Relaxed structures: amorphous SiO2/HfO2 with an oxide layer of 75% Ge and 25% Ga

Each slab has the added oxide between SiO2 below and HfO2 above. Learned potentials melted, quenched and relaxed it. DFT then relaxed only its middle, for up to 12 steps.

A slab (Ga2Ge6Hf24O111Si24), relaxed in r2SCAN:
167
Lattice="10.5 0 0 0 10.5 0 0 0 29" pbc="T T F"
O 0.204 5.249 5.186
O 2.096 7.242 5.32
O 9.776 2.42 5.441
O 10 7.893 5.542
O 7.37 8.236 5.525
O 7.091 1.838 5.587
O 4.869 7.239 5.655
O 8.949 10.359 5.65
Si 0.604 6.722 5.807
Si 10.411 3.842 6.023
Si 8.625 1.405 6.073
Si 8.78 8.806 6.123
O 4.255 3.054 6.191
Si 3.409 7.758 6.164
O 3.461 9.398 6.189
Si 6.324 7.329 6.377
Si 5.748 2.313 6.474
O 1.421 3.504 6.606
O 7.015 5.874 6.566
O 9.135 4.276 6.936
O 5.224 0.851 6.995
Si 2.862 2.906 7.113
Si 3.783 0.12 7.22
O 2.651 1.291 7.182
O 6.499 3.457 7.346
Si 7.624 4.631 7.39
O 0.657 6.54 7.424
O 3.221 7.095 7.642
O 8.755 1.414 7.716
O 6.136 8.044 7.841
O 8.639 8.682 7.772
Si 1.826 6.92 8.466
O 3.176 3.6 8.571
Si 7.291 8.768 8.731
O 3.758 9.966 8.681
O 7.843 4.937 8.954
O 7.026 10.352 8.979
O 1.567 8.389 9.087
Si 8.474 0.739 9.166
O 1.771 5.673 9.463
Si 2.163 4.133 9.74
Si 2.753 9.267 9.766
O 0.979 3.005 9.875
O 9.409 10.143 9.983
O 8.892 2.032 10.086
O 7.605 8.323 10.249
Si 8.106 4.724 10.513
O 2.095 10.482 10.589
Si 10.139 2.817 10.794
O 9.632 4.35 10.893
O 3.397 8.217 10.85
Si 8.741 9.168 11.098
O 7.148 3.678 11.25
O 2.88 4.308 11.16
O 7.866 6.096 11.294
O 9.739 8.059 11.747
Si 2.496 0.342 12.11
O 4.937 3.038 12.074
O 2.674 1.921 12.202
O 10.421 2.24 12.28
Si 3.404 3.345 12.312
Si 3.872 8.398 12.409
O 8.162 10.025 12.37
Ge 8.847 6.768 12.515
O 5.293 7.643 12.454
Si 6.296 3.677 12.614
O 3.823 10.031 12.558
O 1.192 0.054 13.035
O 6.047 5.161 13.243
Si 0.409 1.374 13.566
Si 6.006 6.74 13.602
O 7.538 7.33 13.62
O 6.92 2.672 13.702
O 3.017 7.858 13.699
O 3.111 3.97 13.768
O 9.735 6.02 13.8
Ge 8.356 10.14 14.121
O 9.611 0.881 14.447
O 1.294 2.124 14.718
O 4.37 1.651 14.759
O 6.877 0.155 14.883
O 9.198 8.768 14.891
Ge 6.133 1.798 15.027
Ge 2.985 2.741 15.017
O 5.304 7.05 15.02
Ge 9.148 6.927 15.226
Ge 3.682 7.662 15.35
O 1.24 10.263 16.145
O 7.869 6.339 16.206
O 2.842 6.488 16.284
O 0.043 7.071 16.263
O 6.502 2.654 16.444
O 3.725 9.076 16.387
Ga 10.434 1.111 16.544
Ga 0.14 8.853 16.543
O 2.878 3.387 16.556
O 9.283 2.422 16.926
O 9.374 10.084 17.269
Hf 2.749 10.089 17.765
O 3.87 1.259 17.934
Hf 7.744 2.931 18.039
O 1.217 1.26 18.136
O 6.331 4.64 18.096
Hf 2.221 6.231 18.117
Hf 7.472 6.335 18.142
O 1.318 8.367 18.124
O 1.085 4.469 18.197
O 6.419 8.191 18.162
O 6.944 0.972 18.387
Hf 2.641 2.924 18.477
Hf 7.838 9.654 18.593
O 3.524 4.776 18.748
O 8.769 4.902 18.701
O 8.9 7.726 18.824
O 3.586 7.21 19.192
O 4.051 9.846 19.439
Hf 5.241 1.073 19.595
O 9.261 2.583 19.615
Hf 10.369 4.385 19.718
Hf 0.042 1.087 19.823
Hf 5.239 4.464 19.754
Hf 5.142 8.162 19.764
Hf 0.088 8.285 19.776
O 4.066 2.708 19.957
O 9.267 9.997 19.969
O 6.547 2.886 20.115
O 6.317 6.33 20.15
O 0.876 6.364 20.054
O 1.289 2.824 20.242
O 1.307 9.91 20.247
O 6.503 9.817 20.262
O 0.079 1.104 21.867
O 5.327 1.103 21.868
O 0.078 4.603 21.864
O 5.327 4.604 21.869
O 0.077 8.109 21.866
O 5.328 8.102 21.866
O 2.607 1.108 22.061
O 7.856 1.101 22.066
O 2.606 4.606 22.063
O 7.854 4.6 22.063
O 2.605 8.109 22.058
O 7.855 8.104 22.064
Hf 1.492 2.857 22.349
Hf 1.492 6.358 22.346
Hf 1.489 9.858 22.347
Hf 6.74 2.85 22.353
Hf 6.742 6.352 22.351
Hf 6.741 9.853 22.352
Hf 9.328 4.602 23.45
Hf 4.075 8.106 23.45
Hf 4.075 1.104 23.453
Hf 9.329 1.102 23.454
Hf 4.078 4.605 23.454
Hf 9.328 8.105 23.452
O 0.123 2.856 23.823
O 5.372 2.853 23.826
O 0.124 6.357 23.82
O 5.374 6.357 23.826
O 0.119 9.858 23.822
O 5.366 9.853 23.82
O 2.93 2.857 23.878
O 8.181 2.853 23.88
O 2.932 6.358 23.873
O 8.184 6.352 23.875
O 2.925 9.857 23.877
O 8.177 9.854 23.885

A slab (Ga2Ge6Hf24O111Si24), relaxed in r2SCAN:
167
Lattice="10.5 0 0 0 10.5 0 0 0 29" pbc="T T F"
O 7.592 0.254 5.281
O 5.003 0.852 5.271
O 8.409 8.034 5.286
O 10.147 10.115 5.507
O 2.281 0.068 5.558
O 4.732 4.597 5.721
O 7.334 5.437 5.658
O 6.743 2.852 5.827
Si 8.635 9.6 5.808
Si 6.46 1.243 5.941
O 3.147 2.494 6.024
O 2.041 4.934 5.995
Si 3.574 0.929 6.07
O 9.927 5.965 6.091
Si 8.407 6.592 6.117
Si 6.264 4.363 6.276
Si 3.355 4.049 6.409
Si 0.918 10.482 6.455
Si 0.693 5.272 6.862
O 0.814 1.424 7.178
O 8.428 9.501 7.418
O 3.861 0.274 7.545
O 6.341 0.931 7.534
O 0.218 3.897 7.527
O 7.872 6.981 7.609
O 5.873 8.886 7.725
O 0.94 9.397 7.66
O 6.105 4.55 7.908
O 3.555 4.084 8.035
O 1.153 6.205 8.09
Si 7.405 8.448 8.113
Si 5.293 10.36 8.186
Si 0.314 2.493 8.268
O 9.287 2.164 8.661
Si 4.897 4.13 8.949
Si 0.755 9.485 9.275
O 5.402 2.731 9.568
O 1.074 2.434 9.71
Si 1.165 6.603 9.654
O 7.565 8.415 9.724
O 4.869 10.441 9.731
O 9.994 10.389 9.727
O 0.419 8.015 9.812
Si 9.037 1.171 9.916
O 2.163 9.972 9.914
O 7.43 0.997 10.011
O 4.713 5.139 10.162
O 2.667 6.764 10.237
O 5.108 7.723 10.335
Si 3.461 0.158 10.564
O 0.384 5.546 10.572
Si 6.415 2.119 10.651
O 3.18 1.742 10.775
Si 4.142 6.506 10.783
Si 6.568 8.116 10.949
Si 1.705 2.25 11.238
O 9.462 1.848 11.335
O 7.299 3.287 11.358
O 5.646 1.44 11.872
O 6.982 6.861 11.927
O 6.485 9.404 11.903
O 1.565 3.701 11.966
Si 0.438 4.889 12.047
O 3.886 9.992 11.988
Si 8.634 2.933 12.212
O 9.48 4.272 12.348
O 1.358 1.104 12.379
O 4.245 6.361 12.416
Si 5.387 10.461 12.438
Ge 5.802 6.561 13.191
O 0.61 5.918 13.278
O 8.367 2.297 13.669
O 5.5 0.119 14.001
Ge 1.133 0.702 14.088
O 10.127 10.338 14.094
O 6.285 5.235 14.27
O 5.817 7.819 14.412
O 1.353 2.185 14.992
O 8.477 6.693 14.983
O 2.205 10.078 15.044
O 4.039 3.532 15.09
Hf 10.333 5.974 15.084
Ge 8.587 2.726 15.346
Ge 5.622 4.028 15.448
O 9.514 4.185 15.524
Hf 5.63 9.673 15.644
Ga 9.277 9.804 15.589
O 6.886 2.889 15.864
O 1.545 5.262 15.873
Hf 6.851 6.837 16.007
O 7.54 9.336 15.966
Hf 2.291 3.535 16.113
O 9.219 1.312 16.243
O 10.233 8.29 16.271
O 4.245 0.408 16.451
Si 2.743 10.333 16.561
O 5.683 5.229 16.764
O 5.191 8.003 16.759
O 1.555 0.517 17.493
O 3.484 3.543 17.843
O 7.991 6.861 17.758
O 3.032 9.182 17.759
O 0.901 3.16 17.873
O 3.235 6.52 18.094
Hf 10.111 1.359 18.221
O 8.992 3.165 18.21
O 0.105 6.086 18.161
Hf 9.743 8.02 18.168
O 9.126 10.009 18.182
Ga 4.588 5.044 18.449
Ge 4.457 8.068 18.42
Ge 10.195 4.446 18.726
O 6.495 1.329 18.971
O 5.816 9.2 18.973
O 5.43 6.702 19.12
O 6.264 4.452 19.292
O 0.879 8.322 19.366
Hf 2.376 2.941 19.488
Hf 7.425 2.893 19.547
Hf 1.923 6.493 19.54
Hf 2.193 10.109 19.496
Hf 7.419 10.124 19.488
Hf 7.288 6.346 19.573
O 0.922 1.242 19.756
O 3.449 1.198 19.948
O 0.99 4.574 19.941
O 8.817 1.282 20.014
O 3.485 4.735 20.046
O 8.793 4.866 19.961
O 8.476 8.138 19.955
O 3.412 8.287 20.002
O 2.303 2.99 21.633
O 7.552 2.993 21.644
O 2.3 6.494 21.637
O 2.299 9.985 21.633
O 7.546 9.989 21.646
O 7.548 6.496 21.65
O 4.832 2.989 21.834
O 10.079 2.991 21.838
O 4.83 6.489 21.831
O 10.076 6.491 21.838
O 4.828 9.987 21.84
O 10.075 9.987 21.842
Hf 3.718 1.238 22.116
Hf 8.967 1.239 22.128
Hf 3.716 4.739 22.116
Hf 8.964 4.74 22.131
Hf 3.713 8.237 22.119
Hf 8.96 8.239 22.133
Hf 1.057 2.987 23.222
Hf 6.301 2.988 23.228
Hf 1.051 6.488 23.224
Hf 6.296 6.488 23.231
Hf 1.055 9.985 23.223
Hf 6.3 9.987 23.231
O 2.35 1.236 23.587
O 7.597 1.241 23.599
O 2.35 4.734 23.59
O 5.153 4.741 23.648
O 7.596 4.736 23.605
O 2.35 8.241 23.597
O 7.596 8.243 23.611
O 5.154 1.24 23.65
O 10.41 1.239 23.651
O 10.409 4.741 23.652
O 5.153 8.235 23.65
O 10.407 8.236 23.655

A slab (Ga2Ge6Hf24O111Si24), relaxed in r2SCAN:
167
Lattice="10.5 0 0 0 10.5 0 0 0 29" pbc="T T F"
O 1.678 7.81 5.273
O 2.26 10.498 5.506
O 1.025 2.388 5.716
O 9.948 6.637 5.738
O 1.518 5.007 5.771
O 4.038 8.484 5.925
O 7.526 5.428 6.044
Si 2.509 8.99 6.031
Si 1.042 6.544 6.055
Si 2.102 1.363 6.381
O 3.497 2.172 6.371
O 5.747 3.474 6.446
O 5.216 6.1 6.406
O 5.687 0.768 6.531
Si 0.705 3.779 6.491
O 9.637 4.157 6.464
Si 9.001 5.64 6.593
Si 6.244 4.941 6.892
Si 4.938 7.596 6.934
Si 4.978 2.168 6.986
O 6.199 8.6 7.206
O 2.074 9.091 7.584
O 1.365 6.654 7.654
Si 6.011 10.142 7.672
O 1.629 1.094 7.93
O 0.963 3.523 8.093
O 8.922 6.267 8.085
O 7.383 0.137 8.34
O 4.189 7.248 8.302
O 9.574 1.588 8.389
O 6.573 4.87 8.499
O 4.911 2.234 8.629
Si 1.471 7.997 8.579
Si 0.591 2.062 8.733
O 4.709 10.22 8.698
O 10.448 8.305 9.006
Si 8.236 1.189 9.208
O 7.291 2.467 9.19
Si 9.469 7.071 9.4
Si 4.498 1.015 9.64
Si 7.049 3.938 9.737
Si 3.921 7.313 9.884
O 2.386 7.858 9.918
O 0.882 2.18 10.298
O 8.543 4.207 10.316
O 10.331 6.04 10.322
O 3.079 0.973 10.43
O 4.005 5.843 10.513
O 8.376 7.67 10.474
O 8.512 0.658 10.72
O 5.031 8.227 10.661
O 5.563 1.03 10.834
O 5.893 4.033 10.86
O 3.235 3.466 11.025
Si 2.271 2.184 11.156
Si 4.42 4.527 11.326
Si 9.593 4.963 11.281
O 0.315 4.243 12.043
Ge 8.435 7.32 12.223
Si 5.391 8.329 12.239
Si 8.402 1.051 12.281
Si 5.476 0.914 12.439
O 8.604 5.601 12.405
O 9.393 2.246 12.63
O 1.639 2.1 12.675
O 6.804 7.681 12.691
O 6.944 1.472 12.843
O 5.383 9.837 12.813
O 4.577 4.807 12.907
O 4.137 7.587 12.942
Si 0.284 2.96 13.03
O 4.23 1.62 13.127
O 9.889 7.778 13.117
O 8.857 10.309 13.22
O 1.81 8.704 14.21
Ge 3.295 7.825 14.433
Ge 3.952 4.862 14.517
O 0.153 3.311 14.583
Ge 0.217 8.045 14.648
Ga 3.35 1.667 14.739
Si 8.555 10.149 14.805
O 2.849 6.187 14.874
O 7.114 9.425 14.945
O 7.497 3.482 15
O 3.291 3.439 15.119
Ga 9.154 2.84 15.442
O 9.707 9.227 15.441
O 4.509 8.475 15.536
O 1.856 1.05 15.589
O 5.284 5.5 15.551
O 8.53 1.03 15.677
Ge 6.943 4.927 15.702
Ge 5.63 9.782 15.737
O 4.822 0.837 15.774
O 8.148 6.153 15.838
O 0.548 6.996 15.987
O 9.577 2.793 17.264
O 6.255 9.981 17.432
Hf 1.596 1.022 17.496
O 6.692 4.783 17.545
O 3.236 2.269 17.626
O 3.096 4.981 17.611
Hf 1.465 6.276 17.596
O 3.161 7.472 17.614
O 6.595 2.081 17.75
O 6.491 7.342 17.734
O 3.141 10.22 17.708
O 10.191 0.118 17.754
O 10.116 5.36 17.801
Hf 8.409 1.216 17.912
Hf 8.288 6.271 17.859
Hf 4.811 1.104 18.017
Hf 4.768 6.305 17.955
O 1.077 7.848 18.872
O 8.593 7.944 18.908
O 1.196 2.571 18.957
Hf 3.025 3.653 19.124
Hf 10.107 3.809 19.111
Hf 6.534 8.842 19.132
Hf 3.015 8.868 19.141
Hf 6.606 3.562 19.221
Hf 10.147 9.234 19.196
O 8.437 2.547 19.468
O 4.829 2.557 19.499
O 4.786 7.772 19.453
O 8.22 10.354 19.522
O 1.395 5.064 19.599
O 4.9 5.074 19.56
O 8.233 5.106 19.594
O 4.917 10.296 19.613
O 1.424 10.286 19.65
O 3.093 3.921 21.272
O 6.595 3.921 21.273
O 10.096 3.922 21.275
O 3.095 9.171 21.261
O 6.592 9.173 21.262
O 10.095 9.176 21.259
O 3.094 1.197 21.456
O 6.594 1.198 21.459
O 10.094 1.202 21.457
O 3.095 6.445 21.467
O 6.596 6.446 21.465
O 10.095 6.448 21.455
Hf 1.344 0.083 21.743
Hf 4.843 0.081 21.741
Hf 8.344 0.084 21.742
Hf 1.344 5.33 21.756
Hf 4.845 5.331 21.757
Hf 8.345 5.33 21.757
Hf 3.095 7.919 22.848
Hf 6.596 7.92 22.848
Hf 10.095 7.918 22.842
Hf 3.095 2.663 22.851
Hf 6.594 2.663 22.853
Hf 10.095 2.664 22.855
O 1.346 3.957 23.228
O 4.843 3.956 23.226
O 8.343 3.956 23.23
O 1.343 9.209 23.214
O 4.843 9.21 23.215
O 8.341 9.209 23.211
O 1.344 1.514 23.274
O 4.843 1.514 23.272
O 8.344 1.514 23.276
O 1.34 6.769 23.277
O 4.845 6.77 23.28
O 8.348 6.77 23.277

A slab (Ga2Ge6Hf24O111Si24), relaxed in r2SCAN:
167
Lattice="10.5 0 0 0 10.5 0 0 0 29" pbc="T T F"
O 5.72 2.302 5.222
O 0.426 2.668 5.157
O 3.056 2.138 5.279
O 8.345 2.953 5.309
O 6.562 4.777 5.787
Si 6.883 3.196 5.917
Si 9.728 3.36 6.017
Si 4.426 1.811 6.07
Si 1.737 2.535 6.113
O 10.031 4.957 6.143
O 4.343 6.039 6.112
O 3.531 8.483 6.19
O 1.696 6.511 6.291
O 4.562 0.267 6.446
Si 3.181 6.99 6.692
Si 5.746 5.693 6.836
O 1.871 3.975 6.881
Si 0.891 5.282 6.983
O 1.403 1.349 7.189
O 6.633 6.939 7.324
Si 4.098 9.515 7.313
O 4.299 2.592 7.493
O 6.863 2.815 7.512
O 9.836 2.84 7.572
O 9.449 0.381 8.047
Si 0.095 1.511 8.144
O 5.412 4.876 8.198
O 5.341 8.984 8.202
Si 5.512 3.273 8.312
O 3.284 7.019 8.326
O 7.892 8.933 8.374
O 0.522 5.616 8.521
Si 6.588 8.017 8.528
O 2.936 9.624 8.464
Si 8.443 10.206 9.154
Si 2.847 8.254 9.332
O 7.174 0.638 9.496
O 0.655 2.066 9.563
O 1.276 8.017 9.575
Si 0.461 6.626 9.749
O 5.426 2.639 9.769
O 6.314 7.249 9.947
O 9.427 7.091 9.987
Si 6.146 1.374 10.489
O 9.046 9.658 10.577
O 3.734 8.351 10.694
O 4.96 0.412 11.041
Si 0.963 2.452 11.1
O 1.044 5.953 11.104
O 6.832 4.926 11.188
Si 9.143 8.155 11.199
Si 6.649 6.545 11.389
O 7.05 2.127 11.589
O 2.363 3.238 11.558
O 1.139 0.952 11.676
O 10.123 3.212 11.666
O 7.817 7.559 11.921
Ge 4.298 9.527 11.873
Si 6.622 3.595 12.152
O 10.355 8.017 12.268
O 5.039 3.377 12.514
Si 0.447 6.504 12.527
O 5.612 6.533 12.677
Si 3.428 3.201 12.842
O 9.65 5.573 12.831
Si 9.458 3.981 12.946
O 2.912 9.644 12.942
O 5.576 9.159 13.024
Ge 1.899 0.539 13.161
O 7.852 3.774 13.242
O 3.053 1.788 13.613
O 1.503 6.468 13.694
O 3.228 4.363 13.926
O 0.468 0 14.017
Ge 5.597 7.704 13.994
O 10.381 3.479 14.171
O 4.086 7.396 14.887
O 8.416 1.361 15.112
Hf 2.654 5.762 15.134
O 6.887 7.518 15.168
Ge 10.017 0.709 15.273
Si 0.077 3.447 15.778
O 4.916 9.789 15.908
O 0.536 1.907 16.034
O 5.687 2.192 16.107
O 9.404 7.227 16.06
Ga 3.373 8.706 16.087
O 1.322 4.453 16.156
O 1.707 7.296 16.164
O 9.611 9.77 16.236
Ga 7.532 2.4 16.319
O 1.768 9.725 16.333
O 9.053 3.782 16.371
Ge 0.324 8.349 16.358
Si 7.827 7.279 16.467
Ge 5.303 0.654 16.893
O 3.698 5.537 17.074
O 7.39 5.932 17.336
O 7.075 0.722 17.733
O 7.618 8.405 17.702
O 3.831 0.75 17.955
O 7.112 3.445 17.988
O 3.456 8.534 17.965
Hf 5.315 4.642 18.086
O 0.23 3.369 18.186
O 3.7 3.421 18.195
O 0.197 5.816 18.212
O 0.183 8.545 18.163
O 0.198 0.521 18.322
Hf 1.961 4.656 18.251
Hf 9.003 4.701 18.331
Hf 8.89 10.069 18.33
Hf 2.038 10.086 18.395
O 5.424 6.296 19.223
O 2.205 6.257 19.561
Hf 0.299 7.213 19.642
Hf 7.156 7.527 19.572
Hf 3.814 7.562 19.613
O 8.796 1.085 19.705
Hf 0.217 2.08 19.663
Hf 3.792 2.086 19.676
Hf 7.072 2.145 19.652
O 8.8 6.32 19.698
O 2.057 1.043 19.841
O 5.483 1.103 19.975
O 8.903 3.604 20.043
O 5.475 3.699 19.994
O 8.786 8.904 20.006
O 1.906 3.586 20.073
O 5.503 8.684 20.094
O 1.957 8.799 20.061
O 0.187 2.454 21.725
O 3.689 2.454 21.722
O 7.197 2.452 21.725
O 0.187 7.705 21.714
O 3.688 7.706 21.715
O 7.192 7.701 21.717
O 0.185 4.979 21.917
O 3.687 4.979 21.918
O 7.189 4.978 21.917
O 0.187 10.232 21.909
O 3.691 10.232 21.911
O 7.19 10.229 21.906
Hf 1.935 3.865 22.208
Hf 5.438 3.867 22.209
Hf 8.937 3.861 22.212
Hf 1.937 9.118 22.195
Hf 5.439 9.115 22.198
Hf 8.938 9.112 22.195
Hf 0.187 1.197 23.304
Hf 3.69 1.201 23.304
Hf 7.191 1.194 23.304
Hf 0.186 6.453 23.301
Hf 3.685 6.454 23.301
Hf 7.188 6.451 23.303
O 8.936 0.046 23.725
O 1.938 0.051 23.724
O 5.442 0.05 23.727
O 1.939 2.492 23.679
O 5.437 2.493 23.678
O 8.938 2.489 23.687
O 1.935 5.304 23.732
O 5.437 5.306 23.731
O 8.935 5.302 23.734
O 1.934 7.745 23.667
O 5.434 7.747 23.673
O 8.938 7.744 23.673

A slab (Ga2Ge6Hf24O111Si24), relaxed in r2SCAN:
167
Lattice="10.5 0 0 0 10.5 0 0 0 29" pbc="T T F"
O 8.34 2.939 5.16
O 9.342 5.638 5.4
O 2.795 9.296 5.59
O 4.373 0.968 5.748
O 0.24 7.899 5.724
O 0.444 3.66 5.758
Si 9.357 4.074 5.846
O 2.63 5.498 5.865
O 7.881 7.636 6.121
O 5.598 9.187 6.17
O 5.832 3.13 6.289
Si 9.432 7.019 6.267
Si 4.148 9.952 6.296
O 2.979 3.093 6.365
Si 1.805 4.212 6.49
O 5.072 6.774 6.458
Si 1.552 8.604 6.463
Si 4.413 2.364 6.597
Si 7.42 2.819 6.569
Si 6.339 7.835 6.735
Si 3.541 6.37 6.913
O 8.438 3.956 7.244
O 2.469 7.542 7.328
O 0.802 9.751 7.327
O 7.462 1.465 7.502
O 9.897 6.681 7.807
O 1.189 4.68 7.947
O 3.784 10.035 7.888
O 4.423 2.023 8.185
O 3.766 5.393 8.188
O 6.7 7.83 8.312
Si 0.62 0.262 8.566
O 9.77 1.144 8.552
O 1.883 1.278 8.566
Si 3.447 0.871 8.75
Si 0.252 5.694 8.808
Si 8.202 1.289 8.956
Si 3.166 6.069 9.577
O 1.538 6.408 9.618
O 4.236 7.31 9.667
Si 5.775 7.835 9.694
O 8.225 2.727 9.755
O 9.655 5.051 9.777
O 0.601 9.822 9.905
O 7.779 0.168 10.004
O 5.533 9.381 10.046
O 3.554 0.493 10.323
Si 9.222 3.722 10.586
O 3.463 5.099 10.783
O 6.624 7.166 10.915
O 0.142 3.046 10.971
Si 4.693 10.2 11.141
O 5.657 3.339 11.377
Si 0.803 9.844 11.503
Si 7.291 0.278 11.565
O 5.754 0.783 11.668
O 2.716 2.84 11.819
Ge 4.078 3.934 11.863
O 8.338 4.155 11.892
O 1.056 0.846 11.974
O 1.998 8.909 12.021
Si 1.17 2.439 12.057
O 7.386 9.335 12.227
O 8.002 1.517 12.33
Si 7.16 7.731 12.344
O 10.057 9.214 12.323
Ge 7.074 3.046 12.384
O 4.375 9.304 12.446
O 8.595 7.124 12.812
O 4.486 4.917 13.26
Si 3.019 9.001 13.278
O 0.683 2.855 13.542
O 6.178 7.352 13.572
Ge 9.908 7.996 13.566
O 6.613 3.232 14.079
O 2.856 7.617 14.078
O 4.027 2.465 14.186
O 0.22 6.505 14.161
O 2.724 10.297 14.261
Ge 4.799 3.981 14.704
O 9.01 1.546 15.145
Si 6.686 7.63 15.11
O 10.091 8.933 15.084
O 7.34 9.124 15.072
Ge 3.447 1.121 15.154
Hf 0.17 2.69 15.363
Hf 1.992 6.376 15.361
O 9.04 4.019 15.636
O 3.412 4.847 15.587
Ga 9.434 5.818 15.582
O 7.793 6.554 15.586
O 0.987 4.498 15.847
O 4.821 0.664 16.048
O 2.122 2.019 16.026
Hf 7.456 2.807 15.982
Hf 8.623 10.23 15.967
O 5.434 7.634 16.105
O 5.761 4.018 16.196
O 7.193 0.942 16.823
Ga 2.454 3.779 16.767
O 0.041 6.683 16.754
O 2.424 7.693 16.811
O 0.308 0.137 16.911
Hf 0.534 8.524 17.189
O 8.926 9.202 17.733
Hf 4.47 7.779 17.808
O 4.268 5.83 17.9
O 3.723 9.746 17.875
Hf 5.392 0.523 17.989
O 9.869 2.326 18.034
O 7.329 3.356 18.015
O 4.613 2.464 18.091
Hf 5.503 4.457 18.358
Ge 0.239 0.859 18.522
O 2.065 3.669 18.479
O 6.193 9.055 18.514
O 0.998 8.966 19.025
O 6.843 5.78 19.188
O 7.05 0.875 19.405
O 1.736 1.022 19.371
Hf 8.364 2.46 19.4
Hf 7.903 9.441 19.408
Hf 3.213 2.555 19.56
Hf 2.793 9.592 19.631
O 9.522 0.571 19.872
O 8.826 7.465 19.909
O 3.974 7.976 19.876
O 4.205 0.684 20.006
O 9.03 4.482 19.982
Si 8.211 5.935 19.968
O 4.49 4.071 20.076
O 2.916 2.484 21.664
O 8.167 2.484 21.654
O 2.917 5.983 21.665
O 8.168 5.983 21.654
O 2.916 9.486 21.665
O 8.167 9.485 21.655
O 0.194 2.481 21.855
O 5.442 2.479 21.86
O 0.195 5.981 21.853
O 5.442 5.979 21.858
O 0.193 9.479 21.856
O 5.442 9.48 21.86
Hf 9.581 0.73 22.139
Hf 9.581 4.23 22.139
Hf 4.33 7.729 22.15
Hf 9.581 7.729 22.139
Hf 4.329 0.73 22.151
Hf 4.329 4.229 22.151
Hf 1.664 2.479 23.247
Hf 6.918 2.479 23.241
Hf 1.663 5.979 23.247
Hf 6.918 5.979 23.24
Hf 1.664 9.479 23.247
Hf 6.918 9.478 23.241
O 2.958 0.733 23.624
O 8.211 0.732 23.612
O 2.958 4.23 23.623
O 8.21 4.232 23.61
O 2.958 7.732 23.621
O 8.21 7.731 23.609
O 0.517 0.73 23.667
O 5.771 0.729 23.672
O 0.517 4.231 23.669
O 5.771 4.229 23.672
O 0.516 7.728 23.669
O 5.77 7.729 23.672
